Relaxed surfaces of Zr5Ge2 (C2/c)

Miller indices refer to the conventional cell with roughly a = 14.4 Å, b = 5.6 Å, c = 7.4 Å, beta = 95.5°. A slab's termination, or an adsorbate's site, needn't be the most stable one. Unless it was free, the lattice is the bulk crystal's, which may come from another functional.

A (100) slab (16 Ge and 40 Zr atoms), relaxed in r2SCAN:
56
Lattice="5.5863 0 0 0 14.7175 0 0 0 29.3704" pbc="T T F"
Zr 0.286 2.349 7.531
Zr 4.268 5.023 8.368
Zr 3.048 2.329 8.789
Ge 1.381 4.526 8.78
Ge 4.731 7.805 8.888
Ge 1.049 11.506 8.929
Ge 4.754 0.267 9.014
Zr 1.977 7.243 9.009
Zr 3.565 10.408 9.169
Zr 1.88 14.194 9.18
Zr 0.377 2.458 10.581
Zr 0.664 9.426 10.658
Zr 5.073 12.886 10.776
Zr 5.509 5.822 10.944
Zr 2.785 4.576 11.221
Zr 3.359 0.912 11.489
Zr 3.44 8.352 11.487
Zr 2.315 12.056 11.459
Ge 1.865 2.555 13.078
Ge 3.874 6.244 13.227
Ge 1.918 9.929 13.204
Ge 3.888 13.509 13.266
Zr 0.804 14.705 13.271
Zr 4.853 3.61 13.408
Zr 0.802 7.428 13.374
Zr 4.853 10.883 13.391
Zr 2 4.83 14.56
Zr 3.594 1.091 14.666
Zr 1.992 12.196 14.704
Zr 3.586 8.457 14.81
Zr 0.733 2.404 15.98
Zr 4.785 5.859 15.996
Zr 0.734 9.677 15.963
Ge 1.712 7.044 16.143
Zr 4.782 13.299 16.099
Ge 1.698 14.496 16.104
Ge 3.668 3.358 16.167
Ge 3.721 10.732 16.292
Zr 3.271 1.232 17.911
Zr 2.146 4.936 17.883
Zr 2.227 12.375 17.881
Zr 2.801 8.711 18.149
Zr 0.077 7.465 18.427
Zr 0.513 0.401 18.595
Zr 4.922 3.861 18.712
Zr 5.21 10.83 18.79
Zr 2.021 2.879 20.201
Zr 3.706 13.811 20.19
Ge 4.537 1.781 20.441
Zr 3.609 6.044 20.361
Ge 0.832 13.02 20.356
Ge 0.855 5.482 20.482
Ge 4.205 8.761 20.59
Zr 2.538 10.959 20.582
Zr 1.318 8.264 21.003
Zr 5.301 10.938 21.839

A (100) slab (8 Ge and 20 Zr atoms), relaxed in r2SCAN with the first 10 atoms held:
28
Lattice="5.5863 0 0 0 7.3587 0 0 0 27.5756" pbc="T T F"
Zr 3.61 1.125 11.399
Zr 1.976 4.804 11.399
Zr 0.774 2.302 12.712
Zr 4.813 5.981 12.712
Ge 3.76 3.389 12.89
Ge 1.826 7.068 12.89
Zr 3.252 1.299 14.685
Zr 2.335 4.978 14.685
Zr 0.458 0.235 15.299
Zr 5.128 3.915 15.299
Zr 0.36 2.161 7.602
Zr 5.226 5.841 7.602
Zr 3.24 0.931 8.156
Zr 2.347 4.61 8.156
Ge 1.818 2.541 9.907
Ge 3.768 6.22 9.907
Zr 4.78 3.641 10.053
Zr 0.807 7.32 10.053
Ge 4.663 1.826 17.104
Ge 0.923 5.505 17.104
Zr 2.068 2.906 17.216
Zr 3.518 6.585 17.216
Zr 0.722 0.369 18.732
Zr 4.865 4.048 18.732
Zr 3.501 1.471 19.735
Zr 2.085 5.15 19.735
Ge 1.081 2.635 20.16
Ge 4.505 6.315 20.16

A (20-1) slab (8 Ge and 20 Zr atoms), relaxed in r2SCAN with the first 14 atoms held:
28
Lattice="5.5863 0 0 2.7932 9.7859 0 0 0 24.4051" pbc="T T F"
Ge 6.553 6.379 10.202
Zr 5.128 8.775 10.253
Zr 3.567 1.984 10.825
Zr 6.403 3.747 10.852
Zr 3.567 5.51 10.879
Ge 0.967 1.115 11.502
Zr 7.921 8.504 11.451
Ge 4.62 3.881 12.903
Zr 6.045 6.278 12.955
Zr 4.813 9.272 13.526
Zr 4.769 1.249 13.553
Zr 2.019 3.012 13.58
Zr 3.252 6.006 14.152
Ge 7.413 8.403 14.204
Ge 4.746 8.804 7.42
Zr 3.427 1.25 7.811
Zr 4.901 6.193 8.005
Zr 2.068 4.409 8.322
Zr 7.83 7.948 8.314
Ge 4.718 3.559 8.653
Zr 0.655 1.144 8.779
Zr 4.931 3.852 15.626
Ge 0.868 1.437 15.752
Zr 3.518 0.586 16.083
Zr 6.136 6.833 16.091
Zr 3.479 8.589 16.4
Zr 2.159 3.746 16.594
Ge 3.633 5.977 16.985

A (110) slab (8 Ge and 20 Zr atoms), relaxed in r2SCAN with the first 11 atoms held:
28
Lattice="7.3587 0 0 -0.7152 7.709 0 0 0 24.6734" pbc="T T F"
Ge 6.219 3.945 10.71
Zr 5.693 1.205 11.112
Zr 1.125 5.389 11.11
Zr 3.627 3.729 11.755
Ge 3.389 6.724 11.79
Zr 2.014 0.872 11.967
Zr 5.981 6.177 12.707
Zr -0.053 3.169 13.198
Zr 4.63 0.765 13.938
Ge 2.54 2.621 14.114
Zr 2.302 5.616 14.149
Zr 6.126 0.627 8.002
Zr -0.161 5.098 8.26
Zr 4.628 2.985 8.672
Ge 2.473 4.706 8.709
Zr 3.237 0.144 9.276
Zr 4.758 5.971 9.536
Zr 0.915 2.521 9.554
Ge -0.261 7.47 9.945
Zr 0.979 0.405 14.738
Zr 4.891 3.844 14.953
Ge -0.269 5.407 15.185
Ge 6.252 1.695 16.005
Zr 1.003 3.33 16.319
Zr 4.943 6.726 16.275
Zr 3.597 1.709 16.63
Zr 1.49 6.67 16.932
Ge 3.267 4.657 17.048

A (312) slab (20 Ge and 50 Zr atoms), relaxed in r2SCAN:
70
Lattice="11.0614 0 0 3.0734 10.7318 0 0 0 26.2869" pbc="T T F"
Ge 7.694 1.818 7.554
Ge 4.994 6.648 7.71
Ge 6.843 10.353 7.688
Zr 4.98 2.004 7.832
Zr 9.952 3.353 7.784
Zr 11.286 7.863 8.098
Zr 4.516 9.252 8.245
Zr 9.885 0.328 8.322
Zr 6.737 4.444 8.309
Ge 9.304 5.891 8.443
Zr 3.345 4.554 8.523
Zr 1.674 1.643 8.626
Zr 9.468 10.31 8.728
Zr 7.428 7.846 8.885
Zr 11.626 5.08 9.864
Zr 2.541 7.665 10.058
Ge 10.605 2.515 10.222
Ge 11.642 9.649 10.23
Zr 5.428 6.156 10.355
Zr 3.831 0.178 10.512
Zr 7.983 1.643 10.532
Zr 5.278 3.133 10.832
Zr 10 7.462 10.82
Zr 8.4 4.681 10.878
Ge 5.169 8.782 10.9
Ge 3.029 5.166 11.197
Zr 0.203 0.018 11.257
Zr 2.083 2.574 11.584
Zr 7.378 7.816 12.329
Zr 9.336 10.444 12.527
Ge 6.364 5.256 12.727
Zr 12.298 8.902 12.722
Zr 10.466 3.056 12.942
Ge 4.306 1.627 13.057
Zr 12.169 5.84 13.132
Ge 8.889 0.834 13.23
Zr 4.099 7.353 13.155
Zr 5.803 10.137 13.345
Zr 3.97 4.291 13.565
Ge 9.904 7.937 13.56
Zr 6.932 2.749 13.76
Zr 8.89 5.377 13.958
Zr 3.124 10.619 14.703
Zr 1.931 2.443 15.03
Ge 13.239 8.027 15.09
Ge 11.099 4.411 15.387
Zr 7.868 8.512 15.409
Zr 6.268 5.731 15.467
Zr 10.99 10.06 15.455
Zr 5.211 0.818 15.755
Zr 9.364 2.283 15.775
Zr 10.84 7.037 15.931
Ge 4.626 3.544 16.057
Ge 5.664 10.678 16.065
Zr 2.666 5.528 16.229
Zr 4.642 8.114 16.423
Zr 8.841 5.348 17.402
Zr 6.8 2.883 17.559
Zr 0.46 0.818 17.661
Ge 6.965 7.302 17.844
Zr 12.923 8.639 17.764
Zr 3.31 2.133 17.965
Zr 11.752 3.941 18.042
Zr 9.531 8.749 17.978
Zr 4.983 5.33 18.189
Zr 8.215 0.457 18.455
Zr 6.316 9.84 18.503
Ge 9.426 2.84 18.599
Ge 11.274 6.545 18.577
Ge 5.501 0.643 18.733

A (42-1) slab (20 Ge and 50 Zr atoms), relaxed in r2SCAN:
70
Lattice="10.1767 0 0 2.1021 13.5134 0 0 0 24.6195" pbc="T T F"
Ge 11.709 9.958 7.516
Zr 8.274 4.898 7.735
Zr 5.269 1.061 7.843
Zr 4.752 4.332 7.785
Zr 9.316 11.246 7.803
Zr 10.328 1.595 7.973
Zr 2.911 7.562 7.959
Ge 6.686 11.924 7.965
Ge 7.844 0.342 8.092
Zr 4.237 10.396 8.142
Ge 2.796 2.26 8.183
Zr 6.367 7.239 8.355
Zr 1.234 4.588 8.702
Zr 9.613 8.056 8.675
Zr 4.802 13.209 9.48
Zr 11.794 12.491 9.612
Zr 7.875 2.539 9.807
Ge 6.47 4.945 9.846
Zr 7.05 9.861 9.843
Ge 4.585 8.51 10.133
Zr 3.91 5.82 10.156
Zr 2.032 9.521 10.23
Ge 1.38 6.869 10.301
Ge 9.672 10.539 10.445
Zr 8.269 13.03 10.397
Zr 4.441 2.797 10.451
Zr 9.053 5.592 10.513
Zr 1.171 2.267 10.723
Ge 3.164 13.182 11.785
Zr 6.483 7.333 11.872
Zr 9.727 8.108 11.934
Zr 4.491 10.735 11.899
Zr 8.813 0.843 12.159
Zr 1.618 4.901 12.245
Ge 6.198 1.639 12.257
Zr 3.754 0.243 12.375
Ge 9.352 3.505 12.363
Zr 6.736 4.301 12.461
Zr 2.984 7.923 12.721
Zr 7.924 10.549 12.686
Zr 11.168 11.325 12.747
Ge 4.311 5.475 12.835
Zr 4.201 2.877 13.896
Zr 8.599 13.065 14.106
Zr 0.932 2.347 14.168
Zr 9.383 5.627 14.223
Ge 7.98 8.118 14.175
Ge 6.094 11.788 14.319
Zr 5.443 9.136 14.389
Ge 2.89 10.148 14.487
Zr 3.565 12.838 14.464
Ge 9.08 0.199 14.773
Zr 7.675 2.605 14.813
Zr 10.602 8.796 14.776
Zr 5.858 6.166 15.007
Zr 2.672 5.449 15.139
Zr 4.139 0.556 15.917
Zr 8.039 10.601 15.944
Zr 11.285 11.418 16.265
Ge 2.576 2.884 16.436
Ge 7.705 4.802 16.528
Zr 3.238 8.261 16.478
Zr 5.221 3.549 16.646
Ge 10.966 6.733 16.655
Zr 4.564 11.095 16.66
Zr 0.621 0.812 16.834
Zr 10.28 4.083 16.776
Zr 8.336 7.411 16.816
Zr 7.275 0.246 16.884
Ge 5.943 8.699 17.104

A (311) slab (16 Ge and 40 Zr atoms), relaxed in r2SCAN:
56
Lattice="9.2389 0 0 4.4971 10.106 0 0 0 27.2605" pbc="T T F"
Ge 7.152 8.729 7.603
Zr 1.663 1.177 7.713
Ge 11.274 8.396 8.001
Zr 4.779 0.197 8.34
Zr 11.507 5.687 8.329
Zr 4.76 7.919 8.778
Zr 8.979 3.775 8.857
Zr 6.063 5.176 9.04
Zr 8.152 0.503 9.142
Zr 8.783 7.074 9.27
Ge 6.153 2.445 9.515
Zr 3.415 2.979 9.601
Zr 7.04 9.648 10.248
Ge 0.991 1.842 10.32
Ge 3.843 5.756 10.557
Zr 11.599 8.133 10.771
Ge 7.873 5.224 11.142
Zr 10.638 4.693 11.483
Zr 5.353 0.659 11.715
Zr 7.977 2.553 11.661
Zr 5.985 7.131 11.771
Zr 5.249 3.915 12.193
Zr 2.629 1.966 12.448
Zr 9.151 7.44 12.411
Zr 4.483 9.977 12.496
Ge 7.15 9.39 12.979
Zr 3.473 6.495 13.322
Ge 11.306 8.969 13.43
Ge 9.635 2.575 13.831
Zr 8.229 5.049 13.938
Ge 4.552 2.155 14.281
Zr 7.219 1.567 14.764
Zr 9.073 9.578 14.812
Zr 2.551 4.104 14.85
Zr 6.454 7.63 15.067
Zr 1.853 0.78 15.545
Zr 5.717 4.413 15.489
Zr 12.964 8.992 15.599
Zr 10.303 6.851 15.777
Ge 3.829 6.32 16.119
Zr 9.342 3.411 16.489
Ge 7.859 5.789 16.704
Ge 10.712 9.703 16.941
Zr 4.662 1.896 17.013
Zr 8.288 8.566 17.66
Ge 5.549 9.099 17.746
Zr 2.919 4.47 17.991
Zr 8.292 0.935 18.118
Zr 5.64 6.368 18.22
Zr 11.962 7.77 18.404
Zr 6.942 3.626 18.482
Zr 2.426 1.242 18.92
Zr 9.434 5.858 18.932
Ge 9.668 3.148 19.26
Zr 5.542 0.262 19.548
Ge 4.55 2.816 19.658

A (111) slab (12 Ge and 30 Zr atoms), relaxed in r2SCAN:
42
Lattice="7.7421 0 0 -1.3357 9.1419 0 0 0 26.6538" pbc="T T F"
Zr 4.234 7.262 7.632
Zr 0.821 2.002 7.807
Zr 3.133 4.312 7.79
Ge 6.322 0.545 8.439
Zr 3.392 0.465 8.796
Ge 5.541 5.274 8.815
Ge 1.905 6.828 8.855
Zr -0.811 7.66 9.348
Zr 0.389 4.524 9.382
Ge 2.435 2.803 9.898
Zr 5.393 2.751 9.97
Zr 0.307 1.194 10.714
Zr 3.412 5.245 10.714
Zr 4.123 8.261 10.71
Zr 6.472 5.243 11.679
Zr 1.222 7.368 11.666
Zr 3.513 1.262 11.819
Zr 1.393 3.661 12.659
Ge 4.401 3.657 12.743
Ge 1.285 0.959 13.284
Zr 6.112 7.799 13.285
Zr 6.358 1.774 13.369
Ge 3.443 8.614 13.37
Ge 0.327 5.917 13.911
Zr 3.334 5.912 13.995
Zr 1.215 8.312 14.835
Zr 3.505 2.206 14.988
Zr 5.998 4.33 14.975
Zr 0.604 1.312 15.944
Zr 1.315 4.328 15.94
Zr 4.42 8.379 15.939
Zr -0.666 6.822 16.684
Ge 2.293 6.77 16.756
Zr 5.539 1.913 17.306
Zr 4.338 5.049 17.271
Ge 2.822 2.745 17.799
Ge 6.928 4.299 17.839
Zr 1.336 9.109 17.858
Ge 6.147 9.029 18.214
Zr 3.906 7.572 18.846
Zr 1.594 5.261 18.864
Zr 0.494 2.311 19.022

A (11-1) slab (12 Ge and 30 Zr atoms), relaxed in r2SCAN:
42
Lattice="7.7421 0 0 2.6952 8.8371 0 0 0 27.7347" pbc="T T F"
Zr 7.424 3.74 8.14
Ge 6.641 1.163 8.295
Zr 5.542 6.386 8.341
Zr 1.765 1.175 8.464
Ge 8.221 6.201 8.881
Zr 2.76 7.642 9.066
Zr 4.87 3.144 9.364
Zr 7.295 8.644 9.598
Zr 1.927 4.062 9.853
Ge 4.016 5.668 10.434
Ge 2.962 1.715 10.888
Zr 7.647 1.789 10.904
Zr 6.679 5.053 10.956
Zr 4.924 7.977 11.59
Zr 9.452 6.855 11.779
Zr 5.02 0.725 12.494
Ge 8.79 4.177 12.506
Zr 4.049 4.023 12.614
Ge 7.704 0.231 13.224
Zr 2.122 1.87 13.503
Zr 7.043 5.985 13.824
Zr 6.746 2.765 13.911
Zr 3.924 6.88 14.231
Ge 6.085 8.519 14.511
Zr 1.997 4.728 15.121
Ge 4.998 4.573 15.228
Zr 8.768 8.026 15.24
Zr 4.336 1.895 15.956
Zr 1.122 0.773 16.144
Zr 7.11 3.697 16.779
Ge 3.084 7.035 16.847
Zr 6.142 6.961 16.83
Ge 2.03 3.083 17.301
Zr 4.12 4.689 17.882
Zr 6.493 0.107 18.137
Zr 8.919 5.606 18.371
Zr 3.287 1.108 18.669
Ge 5.567 2.549 18.854
Zr 4.281 7.575 19.271
Zr 8.247 2.364 19.394
Ge 7.148 7.588 19.44
Zr 6.365 5.01 19.595

A (31-1) slab (16 Ge and 40 Zr atoms), relaxed in r2SCAN with the first 22 atoms held:
56
Lattice="9.2389 0 0 3.6026 9.5177 0 0 0 27.9062" pbc="T T F"
Zr 3.356 5.467 11.725
Zr 5.654 3.081 11.987
Ge 6.058 5.811 12.393
Zr 7.952 7.756 12.358
Ge 6.062 0.34 12.504
Ge 10.157 6.26 12.91
Ge 0.923 0.789 13.021
Zr 11.87 8.361 13.055
Zr 10.566 3.519 13.426
Zr 3.624 1.133 13.688
Zr 8.03 5.019 14.218
Zr 5.351 7.734 14.335
Zr 7.49 1.783 14.437
Zr 4.812 4.499 14.555
Zr 9.217 8.385 15.084
Zr 2.276 5.999 15.346
Zr 0.971 1.156 15.717
Ge 11.919 8.729 15.752
Ge 2.684 3.258 15.863
Ge 6.78 9.178 16.269
Zr 4.89 1.762 16.414
Ge 6.784 3.707 16.38
Zr 9.085 8.866 7.685
Zr 6.138 8.006 7.775
Zr 8.46 5.465 7.92
Zr 2.727 1.47 8.024
Zr 9.143 0.16 8.618
Zr 6.679 2.415 8.71
Ge 9.477 2.91 8.795
Zr 2.103 4.971 8.84
Ge 3.792 7.034 9.186
Ge 4.224 3.366 9.544
Zr 5.953 5.458 9.614
Ge 7.905 7.391 9.731
Zr 4.566 0.595 10.21
Zr 10.603 7.838 10.325
Zr 2.122 2.244 10.898
Zr 8.79 4.796 10.908
Zr 5.276 8.492 11.024
Zr 8.224 1.532 11.171
Zr 7.067 6.411 16.856
Zr 9.533 4.064 17.084
Zr 4.595 8.048 17.577
Zr 7.569 1.097 17.676
Zr 4.179 4.723 17.839
Zr 10.673 7.415 17.917
Zr 2.273 1.63 18.333
Zr 8.193 8.959 18.638
Ge 4.85 2.2 19.167
Zr 7.005 3.862 19.164
Ge 8.585 6.165 19.256
Ge 9.224 2.435 19.583
Zr 10.701 4.63 19.841
Ge 3.352 6.582 19.769
Zr 6.022 6.784 19.805
Zr 12.53 9.261 19.954

A (201) slab (12 Ge and 30 Zr atoms), relaxed in r2SCAN:
42
Lattice="5.5863 0 0 2.7932 10.8081 0 0 0 28.5953" pbc="T T F"
Ge 6.778 6.156 7.929
Zr 4.935 4.239 8.037
Zr 3.635 1.185 8.172
Zr 6.223 8.893 8.244
Ge 0.893 2.026 8.271
Zr 3.444 10.105 8.265
Zr 3.619 6.978 8.961
Zr 2.154 4.054 9.741
Ge 4.676 8.943 10.526
Zr 6.46 6.823 10.622
Zr 2.099 0.891 10.681
Zr 4.948 2.139 10.721
Ge 4.636 4.838 10.68
Zr 7.601 9.653 11.199
Zr 3.598 6.857 12.377
Ge 3.745 0.831 12.889
Zr 3.209 3.65 12.913
Zr 4.769 9.575 13.135
Zr 6.013 4.779 13.157
Ge 6.584 7.551 13.25
Zr 0.75 1.544 13.745
Zr 7.629 9.637 14.851
Ge 1.795 3.629 15.345
Zr 2.366 6.401 15.438
Zr 3.61 1.606 15.461
Zr 5.17 7.531 15.682
Ge 4.634 10.35 15.706
Zr 4.782 4.324 16.219
Zr 0.778 1.528 17.397
Ge 3.743 6.342 17.916
Zr 3.431 9.041 17.874
Zr 6.28 10.29 17.915
Zr 1.92 4.357 17.973
Ge 3.704 2.237 18.069
Zr 6.226 7.126 18.854
Zr 4.761 4.203 19.634
Zr 4.936 1.075 20.331
Ge 7.486 9.154 20.325
Zr 2.156 2.288 20.351
Zr 4.744 9.996 20.423
Zr 3.445 6.941 20.558
Ge 1.602 5.024 20.667

A (11-3) slab (20 Ge and 50 Zr atoms), relaxed in r2SCAN with the first 22 atoms held:
70
Lattice="7.7421 0 0 -1.0161 17.0228 0 0 0 24.8483" pbc="T T F"
Zr 4.373 0.859 10.505
Zr 6.049 3.407 10.614
Zr 1.124 5.167 10.563
Ge 1.998 7.851 10.625
Ge 5.384 8.05 11.982
Zr 6.257 10.734 12.044
Zr 1.333 12.494 11.993
Zr 3.008 15.042 12.102
Zr 6.171 14.07 12.192
Ge 2.331 0.262 12.327
Zr 7.07 0.31 12.305
Ge 0.34 3.32 12.521
Zr 3.344 3.272 12.544
Zr 6.389 5.563 12.746
Zr 3.226 6.535 12.657
Zr 3.14 9.87 12.804
Zr 0.322 8.11 12.855
Ge 4.013 12.555 12.866
Zr 4.364 0.175 14.234
Ge -0.342 12.753 14.224
Zr 6.04 2.723 14.343
Zr 0.531 15.438 14.285
Ge 0.369 15.797 7.454
Zr 2.408 4.71 7.577
Zr 5.075 3.081 7.741
Zr 2.409 1.417 7.822
Zr 6.749 5.639 7.839
Ge 4.939 7.757 7.772
Zr 2.127 7.898 7.986
Ge 3.068 11.055 8
Zr 5.936 14.175 8.052
Ge 0.123 3.133 8.154
Zr 6.003 10.795 8.233
Zr 1.304 13.182 8.254
Zr 6.913 0.42 8.451
Zr 2.999 15.73 8.458
Zr 7.037 7.878 9.706
Ge 3.321 3.358 9.789
Zr 4.262 5.982 9.869
Zr 4.142 9.374 9.904
Zr 1.032 10.383 9.901
Ge -0.707 12.613 10.047
Zr 4.063 12.707 10.055
Zr 0.342 15.607 10.306
Ge 5.074 15.595 10.262
Zr 1.152 1.826 10.42
Zr 1.519 1.756 14.428
Zr 1.313 4.998 14.543
Ge 4.324 5.01 14.586
Zr 5.335 7.898 14.794
Ge 2.362 7.992 14.801
Zr 0.623 10.222 14.947
Zr 5.255 11.231 14.944
Zr 5.135 14.623 14.979
Ge 7.092 0.224 15.06
Zr 2.36 12.726 15.142
Zr 3.5 3.162 16.397
Zr 6.398 4.874 16.39
Zr 0.351 7.423 16.594
Zr 3.395 9.81 16.616
Ge 2.548 0.449 16.694
Zr 3.462 6.429 16.796
Ge 6.329 9.55 16.848
Zr -0.472 12.707 16.862
Zr 0.262 2.165 17.026
Zr 2.648 14.966 17.01
Zr 5.339 0.501 17.107
Ge 4.458 12.848 17.076
Zr -0.753 15.895 17.271
Ge 1.286 4.807 17.394

A (30-1) slab (20 Ge and 50 Zr atoms), relaxed in r2SCAN:
70
Lattice="5.5863 0 0 0 25.1547 0 0 0 24.3985" pbc="T T F"
Zr 4.879 1.53 7.794
Zr 2.452 8.837 7.831
Ge 3.715 11.385 7.824
Zr 0.722 12.373 7.804
Zr 3.501 14.108 7.794
Zr 0.341 21.415 7.831
Ge 4.664 23.962 7.824
Zr 2.071 24.951 7.804
Ge 4.677 4.23 7.856
Ge 3.702 16.808 7.856
Zr 2.17 3.168 8.524
Zr 0.623 15.745 8.524
Zr 0.443 6.498 8.675
Zr 2.35 19.075 8.675
Zr 3.303 6.061 9.574
Zr 4.897 9.483 9.568
Zr 5.076 18.638 9.574
Zr 3.482 22.06 9.568
Ge 0.903 1.201 10.015
Zr 2.05 11.04 10.036
Ge 1.89 13.778 10.015
Zr 0.743 23.618 10.036
Ge 1.755 8.33 10.343
Ge 1.038 20.907 10.343
Zr 3.548 0.324 10.503
Zr 5.019 3.44 10.536
Zr 4.832 12.901 10.503
Zr 3.361 16.018 10.536
Zr 2.239 3.062 11.727
Zr 0.554 15.639 11.727
Zr 0.865 6.179 11.806
Zr 1.929 18.756 11.806
Ge 3.812 10.782 12.123
Ge 4.567 23.359 12.123
Zr 3.754 8.048 12.199
Zr 4.626 20.625 12.199
Ge 3.812 5.314 12.275
Ge 4.567 17.891 12.275
Zr 0.865 9.916 12.592
Zr 1.929 22.494 12.592
Zr 0.554 0.456 12.671
Zr 2.239 13.033 12.671
Zr 3.361 0.077 13.863
Zr 4.832 3.194 13.895
Zr 5.019 12.655 13.863
Zr 3.548 15.771 13.895
Ge 1.755 7.765 14.056
Ge 1.038 20.343 14.056
Ge 1.89 2.317 14.384
Zr 2.05 5.055 14.363
Ge 0.903 14.894 14.384
Zr 0.743 17.632 14.363
Zr 4.897 6.613 14.83
Zr 3.303 10.034 14.824
Zr 3.482 19.19 14.83
Zr 5.076 22.612 14.824
Zr 0.443 9.597 15.724
Zr 2.35 22.175 15.724
Zr 0.623 0.35 15.874
Zr 2.17 12.927 15.874
Ge 4.677 11.865 16.542
Ge 3.702 24.442 16.542
Zr 3.501 1.987 16.605
Zr 0.722 3.722 16.594
Ge 3.715 4.711 16.575
Zr 2.452 7.258 16.567
Zr 4.879 14.565 16.605
Zr 2.071 16.299 16.594
Ge 4.664 17.288 16.575
Zr 0.341 19.835 16.567

A (40-1) slab (16 Ge and 40 Zr atoms), relaxed in r2SCAN with the first 21 atoms held:
56
Lattice="5.5863 0 0 2.7932 15.7382 0 0 0 28.5532" pbc="T T F"
Ge 3.76 10.25 11.783
Zr 6.045 15.09 12.006
Zr 6.36 9.201 12.121
Zr 4.813 2.634 12.539
Zr 2.335 12.483 12.654
Ge 1.826 1.586 12.877
Zr 1.976 4.281 13.17
Ge 1.826 6.976 13.463
Zr 5.128 11.817 13.686
Zr 4.813 5.928 13.801
Zr 3.567 15.099 14.219
Zr 3.252 9.209 14.334
Ge 6.553 14.05 14.557
Zr 3.61 1.007 14.85
Ge 3.76 3.703 15.143
Zr 6.045 8.543 15.366
Zr 0.774 2.654 15.48
Zr 7.606 11.825 15.899
Zr 2.335 5.936 16.014
Ge 4.62 10.777 16.237
Zr 4.769 13.472 16.53
Zr 6.341 12.603 7.745
Ge 3.865 11.436 7.788
Zr 3.589 14.145 8.046
Ge 0.908 1.095 8.348
Zr 6.282 15.688 8.826
Zr 2.966 5.591 8.872
Zr 4.835 9.26 9.231
Ge 1.81 8.1 9.31
Zr 5.18 3.239 9.432
Zr 2.049 10.801 9.706
Ge 7.481 13.524 10.136
Zr 2.319 2.637 10.294
Zr 4.832 12.533 10.492
Zr 6.321 5.984 10.849
Zr 0.457 0.027 10.931
Ge 3.813 4.843 11.265
Zr 3.536 7.552 11.41
Ge 1.862 0.46 16.837
Zr 5.121 5.295 17.114
Zr 7.616 15.231 17.133
Zr 3.637 8.452 17.595
Zr 3.367 2.643 17.775
Ge 6.549 7.5 17.921
Zr 6.435 10.221 18.233
Ge 6.738 12.932 18.323
Zr 0.496 1.976 18.735
Zr 3.617 11.746 18.922
Zr 2.27 5.39 19.162
Zr 5.244 15.044 19.314
Ge 4.785 4.23 19.69
Zr 4.971 6.898 20.097
Zr 8.101 14.465 20.22
Zr 2.173 8.615 20.295
Ge 4.785 9.624 20.418
Zr 6.109 12.159 20.737

A (310) slab (12 Ge and 30 Zr atoms), relaxed in r2SCAN with the first 17 atoms held:
42
Lattice="7.3587 0 0 -0.7152 11.0382 0 0 0 25.5972" pbc="T T F"
Zr 0.409 4.493 10.825
Ge 6.353 6.818 10.795
Zr 3.199 10.12 11.136
Zr 6.591 1.551 11.618
Zr -0.48 9.424 11.733
Ge 2.674 5.35 12.054
Ge 1.824 0.636 12.168
Zr 4.263 7.6 12.489
Zr 5.266 4.435 12.604
Zr 0.584 6.904 13.086
Zr 4.089 1.493 13.397
Ge 4.789 10.206 13.426
Zr 1.587 3.26 13.611
Zr 2.196 9.523 14.247
Ge 6.353 2.577 14.432
Zr 0.409 0.252 14.461
Zr 3.199 5.879 14.773
Zr 4.182 3.422 7.627
Zr -0.001 2.627 8.222
Zr 6.541 5.512 8.191
Ge 1.844 4.748 8.398
Ge 2.699 9.512 8.408
Zr 4.884 0.785 8.962
Zr 5.244 8.71 9.186
Zr 1.316 0.029 9.419
Zr 4.003 5.801 9.682
Ge 5.442 3.432 9.943
Zr 1.537 7.591 10.019
Zr 2.874 2.702 10.572
Zr 5.784 8.298 15.223
Zr 6.87 5.176 15.394
Ge 2.671 1.139 15.787
Ge 1.074 7.473 15.814
Zr 4.24 3.366 16.046
Zr 5.261 0.124 16.159
Zr 0.48 2.578 16.701
Zr 0.674 10.015 16.995
Ge 4.758 5.929 17.079
Zr 3.26 8.188 17.344
Zr 2.006 5.304 17.404
Ge 5.588 9.449 18.036
Zr -0.422 7.147 18.079
